Relaxed structures from a DFT study of these cases:
- N on O's site near the interface of amorphous HfO2 on amorphous InGa3Zn2O8
- N on O's site with added H near the interface of amorphous HfO2 on amorphous InGa3Zn2O8

They can include metastable forms and reference structures, such as a clean host or a free molecule. Learned potentials proposed many of the starting structures, and made any amorphous part.

A periodic cell (Ga30HHf40In10NO159Zn20, charge +1, net moment 1 μB), relaxed in r2SCAN:
261
Lattice="11 0 0 0 11 0 0 0 25.96" pbc="T T T"
O 6.244 8.428 0.025
Ga 0.868 4.866 0.167
O 0.637 1.354 0.387
Ga 1.804 9.397 0.543
O 4.26 0.009 0.671
O 4.516 5.761 0.741
Zn 4.791 1.897 0.95
O 0.457 8.155 0.868
O 3.428 8.474 0.913
O 10.291 5.858 0.954
In 9.755 2.446 1.084
O 7.727 9.946 1.322
Zn 7.306 0.845 1.689
O 1.838 5.56 1.656
O 7.209 5.877 1.7
Zn 7.102 7.968 1.76
In 9.822 9.796 1.802
Zn 5.718 4.604 2.028
O 1.098 10.414 1.956
Ga 1.43 1.323 2.119
O 6.198 2.642 2.132
Ga 4.503 9.779 2.078
O 3.185 2.064 2.193
Ga 0.492 6.804 2.274
O 0.631 3.057 2.382
In 3.47 6.815 2.44
O 9.056 7.768 2.372
O 9.361 0.85 2.453
O 8.895 3.719 2.538
Ga 8.921 5.603 2.539
Zn 2.67 3.922 2.567
O 5.241 8.1 2.859
O 5.785 0.074 2.958
O 1.697 7.882 3.172
O 4.268 4.959 3.357
O 3.376 10.173 3.514
Zn 7.528 2.884 3.584
O 10.649 5.761 3.577
Zn 4.074 1.009 3.653
Ga 1.514 9.684 3.739
Ga 0.255 4.052 3.913
O 10.354 9.64 3.98
O 1.184 0.774 4.089
O 8.204 6.044 4.3
In 10.072 0.796 4.472
In 9.068 7.964 4.499
Ga 6.743 10.659 4.452
O 2.052 4.149 4.569
Ga 5.466 7.891 4.705
O 7.106 8.901 4.727
O 8.018 0.966 4.929
H 2.969 2.844 4.889
O 3.43 6.951 4.867
O 10.283 2.957 5.027
O 6.591 3.542 5.085
O 3.562 2.091 5.21
Ga 3.573 5.143 5.151
Ga 7.221 5.174 5.531
O 5.842 6.381 5.664
O 1.665 9.395 5.657
O 5.787 0.322 5.896
In 1.763 1.064 6.092
Zn 5.088 2.93 6.206
Ga 2.777 8.045 6.17
O 4.617 8.659 6.343
O 10.735 0.276 6.55
O 9.751 7.867 6.452
Zn 0.005 9.277 6.722
Ga 7.454 1.109 6.75
Ga 10.431 3.383 6.806
O 4.079 4.518 6.83
Ga 4.788 10.356 7.085
O 1.036 2.611 7.304
O 10.532 5.129 7.295
O 7.918 5.17 7.261
Zn 5.676 7.164 7.399
N 3.004 10.925 7.361
O 6.3 2.299 7.574
O 9.065 2.298 7.553
Ga 9.108 6.592 7.622
O 2.034 7.436 7.73
O 8.287 10.733 7.756
Ga 9.886 0.604 8.218
O 7.406 7.624 8.205
Zn 0.91 5.879 8.305
O 5.801 10.396 8.583
In 7.681 3.589 8.682
O 0.369 9.788 8.675
Ga 4.19 4.634 8.797
Ga 7.436 9.393 8.85
O 4.544 6.622 8.868
Ga 2.185 10.258 8.947
Zn 1.75 2.634 9.014
O 3.758 2.822 9.109
Zn 5.471 1.484 9.183
O 10.19 6.878 9.209
Ga 2.855 7.349 9.479
O 5.996 4.594 9.587
O 2.368 5.434 9.597
O 3.46 9.125 9.658
O 1.941 0.741 9.963
O 9.895 0.988 10.037
Ga 10.695 8.667 10.034
O 7.169 2.019 10.078
O 8.924 9.316 10.123
In 6.305 6.617 10.199
O 8.853 4.139 10.436
O 6.41 8.808 10.473
O 1.317 7.803 10.602
Ga 9.546 5.848 10.684
Ga 4.859 9.852 10.734
O 4.82 0.673 10.776
O 1.135 3.11 10.755
Ga 8.294 0.904 11.02
Zn 0.481 0.433 11.144
In 3.296 1.97 11.206
O 8.136 6.842 11.172
Ga 1.839 4.768 11.436
Zn 7.202 3.447 11.545
O 3.556 4.005 11.653
O 10.968 5.293 11.684
Ga 7.938 8.785 11.691
O 5.049 6.681 11.867
O 0.072 9.588 11.853
In 10.253 3.127 12.023
O 7.675 10.655 12.212
O 8.329 2.085 12.498
Ga 4.718 5.053 12.53
Ga 1.13 8.021 12.497
O 4.565 9.375 12.455
O 10.955 1.275 12.81
O 2.108 6.301 12.818
O 2.783 0.909 12.918
O 6.24 4.137 12.965
Zn 5.703 8.018 13.224
O 1.29 3.703 13.312
O 10.583 7.384 13.396
O 7.604 8.21 13.385
Zn 10.363 10.393 13.469
Zn 3.446 10.209 13.656
O 9.707 4.179 13.816
Hf 0.247 5.503 13.874
Hf 7.396 0.791 14.09
Hf 1.539 1.916 14.102
O 2.099 8.607 14.056
O 4.295 5.228 14.374
Zn 8.918 7.415 14.551
O 5.709 2.021 14.698
Hf 3.173 6.914 14.716
O 8.917 10.668 14.731
Hf 5.757 4.015 15.037
O 4.916 7.921 14.989
O 0.544 10.821 15.042
O 8.438 2.126 15.336
O 6.114 10.609 15.268
O 1.659 5.653 15.369
O 3 2.412 15.493
O 3.295 10.56 15.546
O 7.348 5.056 15.587
O 10.073 5.94 15.614
O 0.349 2.234 15.736
Hf 9.146 4.063 15.82
Hf 9.929 0.852 16.099
Hf 4.591 0.982 16.113
O 7.941 7.864 16.171
Hf 1.551 9.465 16.16
Hf 6.163 8.862 16.431
O 2.685 7.671 16.602
O 10.982 8.108 16.695
O 5.406 3.96 17.019
Hf 1.817 2.999 17.143
O 10.961 4.13 17.075
Hf 0.686 6.212 17.082
O 10.136 10.386 17.488
O 5.947 1.22 17.601
O 5.474 7.196 17.564
O 8.441 4.281 17.729
Hf 9.134 8.499 17.739
Hf 6.856 5.641 17.792
O 9.512 1.842 17.873
O 3.494 1.885 17.886
O 4.939 9.728 17.92
O 7.498 9.714 17.886
O 2.141 10.088 17.903
O 2.189 4.829 18.016
Hf 3.681 8.092 18.431
O 1.04 1.781 18.547
O 8.24 6.857 18.692
Hf 5.276 2.856 18.786
Hf 10.053 3.657 18.909
O 10.754 5.777 18.915
O 1.653 7.521 18.988
Hf 10.07 0.425 19.241
Hf 6.406 10.951 19.202
Hf 2.676 0.507 19.31
O 6.084 4.78 19.414
O 10.135 8.453 19.543
O 3.837 6.469 19.672
O 6.915 2.11 19.785
Hf 1.783 5.628 19.919
O 4.63 0.944 19.985
O 3.258 9.432 20.091
O 8.357 10.818 20.11
O 0.771 10.805 20.186
O 0.735 3.904 20.325
O 8.869 4.543 20.291
O 9.861 2.088 20.448
O 4.188 3.455 20.422
Hf 9.462 6.521 20.45
Hf 0.969 8.785 20.505
O 6.132 9.754 20.912
O 2.37 1.605 21.126
Hf 4.747 5.338 21.163
Hf 7.603 3.27 21.27
O 0.406 6.804 21.275
O 8.051 7.702 21.324
Hf 0.564 2.283 21.514
O 2.663 5.603 21.745
Hf 8.085 9.649 21.797
Hf 4.372 9.057 21.857
O 10.253 9.478 21.93
Hf 4.218 2.019 21.979
O 6.642 4.92 21.98
O 5.287 7.191 22.019
O 2.282 8.455 22.145
O 6.23 2.15 22.503
O 9.136 5.751 22.515
O 4.242 10.976 22.521
O 8.714 2.801 22.91
O 4.244 3.98 22.889
Hf 7.229 6.698 22.95
O 0.505 3.473 23.117
Hf 1.634 6.78 23.064
O 0.424 0.944 23.229
O 7.138 8.744 23.47
O 8.648 10.78 23.483
Hf 10.648 10.165 23.727
Hf 9.689 4.35 23.823
O 3.182 1.734 24.017
O 0.347 8.227 23.979
O 4.252 8.933 24.016
Hf 7.119 2.218 24.391
O 3.093 6.357 24.412
O 0.305 5.804 24.504
O 5.789 5.975 24.471
Hf 3.934 10.876 24.548
O 6.075 0.332 24.716
Hf 1.284 2.175 24.658
Hf 4.143 4.487 24.763
O 8.426 6.727 24.77
O 8.039 3.977 25
O 1.923 10.337 24.951
Hf 7.49 9.947 25.132
Hf 4.622 7.463 25.343
O 5.441 3.028 25.392
Hf 10.191 7.373 25.383
O 10.678 3.509 25.515
O 2.339 3.825 25.496
O 9.595 9.443 25.485
Zn 7.233 5.514 25.794
O 8.215 1.327 25.898

A periodic cell (Ga30HHf40In10NO159Zn20, charge +1, net moment 1 μB), relaxed in r2SCAN:
261
Lattice="11 0 0 0 11 0 0 0 25.96" pbc="T T T"
O 6.268 8.413 0.032
Ga 0.878 4.849 0.196
O 0.624 1.31 0.361
Ga 1.838 9.365 0.569
O 4.307 10.979 0.666
O 4.529 5.742 0.774
O 0.47 8.143 0.877
O 3.458 8.45 0.948
Zn 4.822 1.879 0.951
O 10.308 5.851 0.962
In 9.766 2.423 1.078
O 7.77 9.934 1.309
Zn 7.336 0.827 1.692
O 1.844 5.535 1.691
O 7.197 5.84 1.719
Zn 7.123 7.964 1.755
In 9.857 9.797 1.803
O 1.126 10.398 1.967
Ga 1.442 1.29 2.094
O 3.189 2.02 2.122
Zn 5.698 4.556 2.061
Ga 4.511 9.762 2.093
O 6.262 2.616 2.161
O 0.633 3.044 2.324
Ga 0.546 6.814 2.287
O 9.055 7.758 2.352
O 9.384 0.85 2.478
Ga 8.929 5.655 2.515
In 3.491 6.741 2.534
Zn 2.604 3.821 2.619
O 9.019 3.755 2.591
O 5.842 0.029 2.926
O 5.251 8.063 2.887
O 1.758 7.918 3.153
O 4.191 4.808 3.365
O 3.424 10.224 3.527
Zn 4.19 1.073 3.622
Zn 7.628 2.872 3.602
O 10.655 5.818 3.591
Ga 0.07 4.023 3.816
Ga 1.584 9.72 3.771
O 10.397 9.626 3.962
O 1.21 0.814 4.075
O 8.215 6.077 4.295
Ga 6.812 10.665 4.419
In 10.12 0.752 4.522
In 9.174 7.939 4.495
O 1.818 3.927 4.652
Ga 5.633 7.914 4.686
O 7.22 8.916 4.698
O 8.047 0.981 4.914
O 3.228 6.648 4.883
O 10.182 2.939 5.015
O 3.891 2.205 5.088
Ga 3.386 4.843 5.138
O 6.764 3.525 5.152
Ga 7.256 5.207 5.539
O 1.678 9.309 5.638
O 5.864 6.401 5.654
In 2.011 1.774 5.781
O 5.87 0.258 5.887
Ga 2.702 7.874 6.069
Zn 5.195 2.984 6.19
O 4.54 8.617 6.176
O 9.746 7.91 6.488
O 10.598 0.257 6.564
Ga 7.47 1.167 6.712
Zn 0.038 9.34 6.692
Ga 10.344 3.412 6.774
O 4.046 4.494 6.849
Ga 4.562 10.377 6.778
N 2.865 0.121 7.125
O 0.951 2.679 7.309
O 7.935 5.174 7.275
O 10.512 5.154 7.268
Zn 5.602 7.19 7.359
O 6.277 2.26 7.626
O 9.008 2.317 7.559
Ga 9.134 6.588 7.615
O 1.99 7.414 7.705
O 8.136 10.812 7.909
Ga 9.841 0.595 8.215
O 7.374 7.573 8.191
Zn 0.9 5.866 8.285
O 5.64 10.174 8.345
H 6.035 0.053 8.417
In 7.669 3.623 8.701
O 0.358 9.812 8.673
Ga 4.097 4.728 8.756
Ga 7.501 9.294 8.839
Ga 2.154 10.415 8.762
O 4.505 6.718 8.86
Zn 1.635 2.649 9.019
O 3.634 2.933 9.144
O 10.194 6.873 9.222
Zn 5.329 1.968 9.318
Ga 2.804 7.441 9.429
O 5.914 4.621 9.497
O 3.374 9.235 9.546
O 2.359 5.481 9.594
O 1.867 0.791 9.92
O 9.841 1.004 10.033
Ga 10.729 8.662 10.018
O 8.945 9.277 10.123
O 7.103 2.125 10.164
In 6.274 6.626 10.162
O 8.842 4.172 10.449
O 6.388 8.887 10.408
O 4.72 0.691 10.581
O 1.326 7.802 10.618
Ga 9.534 5.878 10.708
Ga 4.774 9.875 10.674
O 1.129 3.151 10.785
Ga 8.248 0.956 11.019
Zn 0.424 0.389 11.101
In 3.192 1.977 11.217
O 8.091 6.856 11.154
Ga 1.846 4.832 11.416
Zn 7.317 3.532 11.654
O 3.528 4.008 11.698
O 10.961 5.313 11.702
Ga 7.911 8.818 11.674
O 5.054 6.681 11.854
O 0.059 9.574 11.855
In 10.307 3.123 12.074
O 7.63 10.688 12.192
O 4.532 9.384 12.393
O 8.38 2.088 12.523
Ga 4.716 5.057 12.536
Ga 1.123 8.023 12.509
O 0.007 1.247 12.797
O 2.098 6.299 12.826
O 2.838 0.915 12.944
O 6.237 4.157 13
Zn 5.686 8.037 13.196
O 1.246 3.672 13.369
O 10.578 7.389 13.417
O 7.587 8.243 13.365
Zn 10.379 10.396 13.474
Zn 3.462 10.189 13.668
O 9.673 4.203 13.821
Hf 0.24 5.5 13.896
Hf 7.403 0.793 14.105
Hf 1.56 1.882 14.137
O 2.103 8.608 14.055
O 4.289 5.243 14.38
Zn 8.921 7.463 14.536
O 5.724 2.026 14.717
Hf 3.172 6.923 14.727
O 8.925 10.668 14.727
O 4.914 7.946 14.967
O 0.551 10.811 15.046
Hf 5.728 4.018 15.069
O 8.455 2.124 15.349
O 6.12 10.608 15.27
O 1.659 5.664 15.379
O 3.025 2.426 15.51
O 3.293 10.568 15.549
O 7.324 5.055 15.617
O 10.072 5.937 15.633
O 0.382 2.197 15.774
Hf 9.128 4.076 15.834
Hf 9.934 0.846 16.115
Hf 4.599 0.98 16.127
O 7.958 7.887 16.154
Hf 1.551 9.46 16.183
Hf 6.168 8.856 16.434
O 2.702 7.682 16.609
O 10.993 8.1 16.709
O 5.392 3.949 17.048
O 10.959 4.116 17.078
Hf 0.684 6.198 17.098
Hf 1.827 2.989 17.167
O 10.145 10.376 17.495
O 5.953 1.207 17.613
O 5.482 7.182 17.553
O 8.438 4.266 17.744
Hf 9.138 8.489 17.749
Hf 6.852 5.623 17.82
O 9.518 1.828 17.887
O 3.497 1.868 17.901
O 4.943 9.713 17.923
O 7.5 9.701 17.895
O 2.141 10.092 17.914
O 2.189 4.824 18.024
Hf 3.69 8.078 18.446
O 1.045 1.779 18.576
O 8.243 6.847 18.691
Hf 5.279 2.836 18.812
Hf 10.06 3.644 18.92
O 10.757 5.763 18.925
O 1.663 7.51 18.996
Hf 6.417 10.938 19.219
Hf 10.082 0.413 19.254
Hf 2.686 0.495 19.333
O 6.092 4.759 19.441
O 10.144 8.439 19.55
O 3.85 6.453 19.682
O 6.926 2.092 19.797
Hf 1.791 5.618 19.935
O 4.641 0.93 19.997
O 3.268 9.419 20.099
O 8.37 10.801 20.117
O 0.781 10.791 20.2
O 0.741 3.895 20.334
O 8.874 4.532 20.299
O 4.194 3.439 20.444
O 9.866 2.076 20.461
Hf 9.472 6.508 20.464
Hf 0.977 8.771 20.522
O 6.145 9.741 20.924
O 2.381 1.595 21.141
Hf 4.755 5.322 21.187
Hf 7.611 3.258 21.283
O 0.419 6.789 21.284
O 8.055 7.685 21.329
Hf 0.572 2.272 21.524
O 2.673 5.589 21.758
Hf 8.104 9.631 21.806
Hf 4.383 9.041 21.874
O 10.271 9.455 21.939
Hf 4.223 2.005 22.008
O 6.65 4.904 22
O 5.3 7.176 22.028
O 2.297 8.438 22.155
O 6.238 2.139 22.511
O 9.148 5.743 22.521
O 4.252 10.959 22.532
O 8.72 2.797 22.924
O 4.252 3.968 22.913
Hf 7.239 6.684 22.966
O 0.507 3.463 23.122
Hf 1.649 6.764 23.085
O 0.449 0.928 23.232
O 7.166 8.727 23.48
O 8.673 10.766 23.484
Hf 10.672 10.148 23.738
Hf 9.697 4.348 23.843
O 3.194 1.715 24.032
O 0.362 8.208 23.985
O 4.281 8.911 24.03
Hf 7.131 2.206 24.398
O 3.107 6.349 24.432
O 0.319 5.789 24.517
O 5.795 5.963 24.49
Hf 3.946 10.852 24.564
O 6.1 0.322 24.712
Hf 1.292 2.171 24.663
Hf 4.153 4.479 24.79
O 8.442 6.69 24.784
O 8.055 3.958 25.025
O 1.951 10.295 24.968
Hf 7.513 9.94 25.136
O 5.46 3.019 25.41
Hf 10.203 7.358 25.394
Hf 4.63 7.45 25.385
O 10.691 3.498 25.521
O 2.344 3.818 25.5
O 9.619 9.427 25.481
Zn 7.227 5.49 25.81
O 8.237 1.313 25.899

A periodic cell (Ga30HHf40In10NO159Zn20), relaxed in r2SCAN:
261
Lattice="11 0 0 0 11 0 0 0 25.96" pbc="T T T"
O 6.274 8.38 0.01
Ga 0.852 4.837 0.199
O 0.591 1.295 0.351
Ga 1.807 9.344 0.58
O 4.291 10.966 0.649
O 4.501 5.723 0.762
O 0.479 8.088 0.847
Zn 4.791 1.868 0.948
O 3.439 8.442 0.933
O 10.284 5.83 0.96
In 9.729 2.412 1.076
O 7.725 9.934 1.309
Zn 7.292 0.831 1.687
O 1.813 5.498 1.703
O 7.163 5.819 1.724
Zn 7.101 7.947 1.752
In 9.801 9.803 1.813
O 1.043 10.383 1.957
Ga 1.394 1.267 2.105
O 3.139 2.002 2.09
Zn 5.691 4.519 2.114
Ga 4.472 9.745 2.085
O 6.249 2.577 2.161
O 0.572 3.001 2.337
Ga 0.519 6.791 2.287
O 9.037 7.742 2.332
O 9.323 0.861 2.497
Ga 8.896 5.647 2.526
In 3.458 6.696 2.549
Zn 2.55 3.784 2.635
O 8.986 3.752 2.579
O 5.228 8.03 2.838
O 5.792 0.005 2.92
O 1.734 7.921 3.114
O 4.159 4.753 3.355
O 3.343 10.251 3.46
Zn 4.143 1.071 3.595
Zn 7.657 2.829 3.631
O 10.622 5.799 3.594
Ga 0.022 3.991 3.84
Ga 1.519 9.712 3.77
O 10.325 9.633 3.939
O 1.176 0.788 4.123
O 8.171 6.099 4.297
Ga 6.811 10.666 4.385
In 9.176 7.928 4.507
In 10.082 0.75 4.56
O 1.749 3.849 4.649
Ga 5.645 7.907 4.627
O 7.225 8.915 4.64
O 3.056 6.511 4.83
O 7.997 1.005 4.935
O 3.842 2.22 5.047
O 10.073 2.947 5.029
O 6.687 3.62 5.042
Ga 3.309 4.742 5.139
Ga 7.23 5.243 5.577
O 1.565 9.248 5.595
O 5.863 6.476 5.715
O 4.341 8.636 5.802
O 5.851 0.196 5.859
In 2.046 1.63 5.9
Ga 2.599 7.81 5.964
Zn 5.199 3.018 6.082
O 9.727 7.872 6.508
O 10.508 0.193 6.586
Ga 4.475 10.285 6.598
Ga 7.354 1.092 6.756
Ga 10.269 3.387 6.802
O 4.021 4.461 6.838
Zn 0.031 9.302 6.768
O 0.841 2.554 7.339
O 7.948 5.075 7.28
O 10.529 5.125 7.281
N 3.174 0.351 7.368
Zn 5.63 7.382 7.366
O 6.151 2.233 7.583
O 8.913 2.291 7.575
Ga 9.135 6.528 7.643
O 2.007 7.413 7.677
O 8.059 10.796 7.945
O 5.589 9.428 7.957
Ga 9.772 0.635 8.215
Zn 0.903 5.877 8.297
O 7.466 7.474 8.277
Zn 4.565 1.444 8.448
H 4.88 9.26 8.627
In 7.494 3.533 8.747
Ga 4.095 4.741 8.743
O 0.483 9.83 8.683
O 4.515 6.741 8.822
Ga 7.505 9.257 8.817
Ga 2.26 10.499 8.797
Zn 1.53 2.657 9.064
O 3.519 2.976 9.123
O 10.236 6.873 9.229
Ga 2.824 7.455 9.402
O 5.857 4.654 9.542
O 2.365 5.516 9.605
O 3.499 9.243 9.561
O 1.937 0.836 10.023
O 9.852 0.992 10.04
Ga 10.777 8.699 10.002
In 6.289 6.637 10.138
O 8.982 9.275 10.098
O 4.791 0.651 10.241
O 7.058 2.111 10.213
O 6.401 8.95 10.387
O 8.796 4.19 10.474
O 1.388 7.879 10.61
Ga 9.508 5.888 10.69
O 0.967 3.256 10.756
Ga 4.833 9.939 10.796
Ga 8.223 0.969 10.987
Zn 0.457 0.466 11.138
In 3.475 2.018 11.101
O 8.084 6.891 11.168
Ga 1.804 4.851 11.416
Zn 7.233 3.468 11.649
O 3.511 4.045 11.678
O 10.942 5.442 11.729
Ga 7.946 8.835 11.653
O 0.087 9.625 11.845
O 5.074 6.75 11.852
In 10.254 3.147 12.051
O 7.649 10.696 12.186
O 8.404 2.072 12.546
Ga 4.713 5.108 12.491
Ga 1.155 8.084 12.498
O 4.654 9.527 12.509
O 2.104 6.374 12.819
O 3.024 1.067 12.893
O 0.118 1.315 12.872
O 6.176 4.139 13.005
Zn 5.729 8.053 13.229
O 1.308 3.821 13.327
O 7.619 8.289 13.358
O 10.625 7.505 13.484
Zn 10.407 10.42 13.467
Zn 3.447 10.283 13.695
O 9.7 4.223 13.805
Hf 0.217 5.58 13.875
Hf 1.734 2.075 14.044
O 2.17 8.678 14.031
Hf 7.457 0.803 14.094
O 4.255 5.289 14.331
Zn 8.959 7.585 14.545
O 5.809 2.027 14.726
Hf 3.171 6.958 14.703
O 8.933 10.666 14.736
O 4.927 7.958 14.978
Hf 5.601 3.999 15.073
O 0.457 10.631 15.091
O 8.567 2.129 15.331
O 6.127 10.61 15.295
O 1.645 5.717 15.354
O 3.213 2.608 15.466
O 7.228 5.029 15.605
O 10.038 5.962 15.627
O 3.241 10.687 15.559
O 0.63 2.047 15.748
Hf 9.056 4.121 15.783
Hf 10.015 0.834 16.093
Hf 4.657 0.99 16.125
O 7.959 7.906 16.151
Hf 1.567 9.436 16.195
Hf 6.165 8.858 16.449
O 2.732 7.688 16.608
O 10.999 8.084 16.747
O 10.949 4.055 16.987
Hf 1.884 2.98 17.148
O 5.373 3.942 17.079
Hf 0.652 6.168 17.073
O 10.087 10.37 17.511
O 5.98 1.198 17.634
O 5.482 7.173 17.569
O 8.432 4.256 17.717
Hf 6.825 5.597 17.823
Hf 9.133 8.477 17.759
O 3.513 1.833 17.87
O 9.568 1.814 17.875
O 4.924 9.711 17.924
O 7.475 9.664 17.941
O 2.127 10.082 17.934
O 2.164 4.822 18.003
Hf 3.686 8.066 18.454
O 1.082 1.807 18.588
O 8.231 6.822 18.683
Hf 5.28 2.817 18.831
Hf 10.071 3.626 18.876
O 10.745 5.734 18.893
O 1.662 7.503 19.006
Hf 6.408 10.92 19.239
Hf 10.063 0.402 19.261
Hf 2.67 0.495 19.328
O 6.091 4.734 19.458
O 10.132 8.417 19.559
O 3.841 6.422 19.675
O 6.925 2.073 19.812
Hf 1.782 5.612 19.927
O 4.627 0.924 19.999
O 3.264 9.403 20.11
O 8.359 10.791 20.133
O 0.767 10.78 20.189
O 0.728 3.896 20.33
O 8.867 4.505 20.26
O 4.169 3.426 20.442
Hf 9.457 6.48 20.447
O 9.855 2.074 20.454
Hf 0.966 8.76 20.522
O 6.136 9.73 20.947
O 2.361 1.586 21.15
Hf 4.737 5.304 21.196
Hf 7.618 3.252 21.28
O 0.405 6.769 21.27
O 8.049 7.664 21.323
Hf 0.553 2.28 21.524
O 2.657 5.579 21.754
Hf 8.105 9.608 21.814
Hf 4.368 9.028 21.881
O 10.266 9.452 21.941
Hf 4.202 1.994 22.017
O 6.636 4.885 22.003
O 5.29 7.161 22.023
O 2.275 8.425 22.162
O 6.22 2.129 22.502
O 9.131 5.705 22.482
O 4.223 10.947 22.531
O 8.7 2.793 22.935
O 4.232 3.957 22.916
Hf 7.229 6.66 22.959
O 0.471 3.462 23.126
Hf 1.625 6.746 23.084
O 0.429 0.919 23.229
O 7.187 8.695 23.49
O 8.664 10.751 23.488
Hf 10.662 10.138 23.747
Hf 9.655 4.359 23.867
O 3.165 1.7 24.035
O 0.323 8.186 23.973
O 4.272 8.897 24.03
Hf 7.106 2.184 24.39
O 3.091 6.343 24.421
O 0.302 5.776 24.518
O 5.779 5.946 24.484
Hf 3.91 10.834 24.565
O 6.073 0.303 24.69
Hf 1.26 2.167 24.662
Hf 4.132 4.468 24.8
O 8.454 6.581 24.755
O 1.917 10.266 24.968
O 8.027 3.916 25.054
Hf 7.492 9.938 25.14
O 5.433 2.998 25.403
Hf 10.18 7.342 25.399
Hf 4.614 7.434 25.393
O 10.666 3.486 25.525
O 2.317 3.812 25.492
O 9.594 9.403 25.492
Zn 7.187 5.455 25.82
O 8.214 1.27 25.88
